Relaxed point defects in MgO (Fm-3m)

Each is one defect in a periodic cell, named by the atoms that it adds and removes. Nearby atoms may have rearranged, and its site needn't be the most stable one. Unless it was free, the lattice is the bulk crystal's, which may come from another functional.

One O vacancy (Mg48O47), relaxed in r2SCAN:
95
Lattice="-4.2045 8.4089 4.2045 8.4089 -4.2045 4.2045 18.92 0 2.1022" pbc="T T T"
Mg 0.001 0.001 0.001
O 4.211 -0.007 2.102
Mg 6.31 -0.002 2.103
O 8.409 0 2.101
Mg 10.511 0.002 2.099
O 12.613 0 2.102
Mg 14.715 -0.001 2.103
O 16.817 0 2.103
Mg 4.219 2.102 2.102
O 6.309 2.102 2.102
Mg 8.41 2.102 2.102
Mg 6.303 -2.102 4.203
O 8.402 -2.102 4.198
Mg 10.511 -2.102 4.19
O 12.62 -2.102 4.198
Mg 14.719 -2.103 4.202
O 16.816 -2.104 4.204
Mg 18.918 -2.105 4.204
O 21.022 -2.105 4.204
Mg 4.203 0.001 4.204
O 6.307 0 4.204
Mg 8.41 -0.001 4.205
O 10.511 0.007 4.198
Mg 12.613 -0.001 4.206
O 14.716 0 4.204
Mg 16.814 -0.002 4.204
O 18.913 -0.007 4.204
Mg 21.022 -0.015 4.204
O 4.211 2.102 4.211
Mg 6.31 2.102 4.206
O 8.409 2.103 4.204
Mg 10.511 2.106 4.202
O 12.614 2.101 4.206
Mg 14.715 2.102 4.205
O 16.816 2.102 4.205
Mg 18.905 2.102 4.204
Mg 0.001 4.204 4.203
O 2.102 4.211 4.211
Mg 4.203 4.203 4.203
O 6.308 4.205 4.204
Mg 8.409 4.205 4.204
O 10.511 4.205 4.205
Mg 12.614 4.203 4.208
O 14.715 4.204 4.206
Mg -2.101 6.303 4.203
O 0 6.307 4.204
Mg 2.101 6.31 4.206
O 4.205 6.308 4.204
Mg 6.306 6.307 4.204
O 18.92 -2.101 6.305
Mg 21.022 -2.106 6.309
O 23.124 -2.103 6.307
Mg 6.303 0.002 6.306
O 8.402 0.007 6.307
Mg 10.511 0.015 6.307
O 12.62 0.007 6.307
Mg 14.719 0.002 6.307
O 16.817 0 6.307
Mg 18.921 0.001 6.305
O 21.022 -0.007 6.314
Mg 4.206 2.103 6.31
O 6.307 2.102 6.307
Mg 8.407 2.106 6.307
O 10.511 2.105 6.307
Mg 12.615 2.105 6.307
O 14.717 2.104 6.307
Mg 16.815 2.103 6.309
O 18.913 2.102 6.314
Mg 21.022 2.102 6.321
Mg 2.103 4.206 6.31
O 4.204 4.204 6.307
Mg 6.306 4.203 6.303
O 8.409 4.205 6.306
Mg 10.511 4.205 6.307
O 12.614 4.205 6.307
Mg 14.716 4.205 6.307
O 16.817 4.204 6.307
O 2.102 6.307 6.307
Mg 4.203 6.306 6.303
O 6.306 6.307 6.305
Mg 8.41 6.307 6.304
O 10.513 6.307 6.305
Mg 12.614 6.307 6.307
O 14.715 6.306 6.307
O 16.816 2.102 8.41
Mg 18.919 2.102 8.412
O 21.023 2.102 8.411
O 6.307 4.198 8.402
Mg 8.408 4.205 8.41
O 10.512 4.205 8.409
Mg 12.613 4.204 8.409
O 14.715 4.204 8.409
Mg 16.818 4.204 8.409
O 18.92 4.204 8.41
Mg 18.922 6.303 8.409
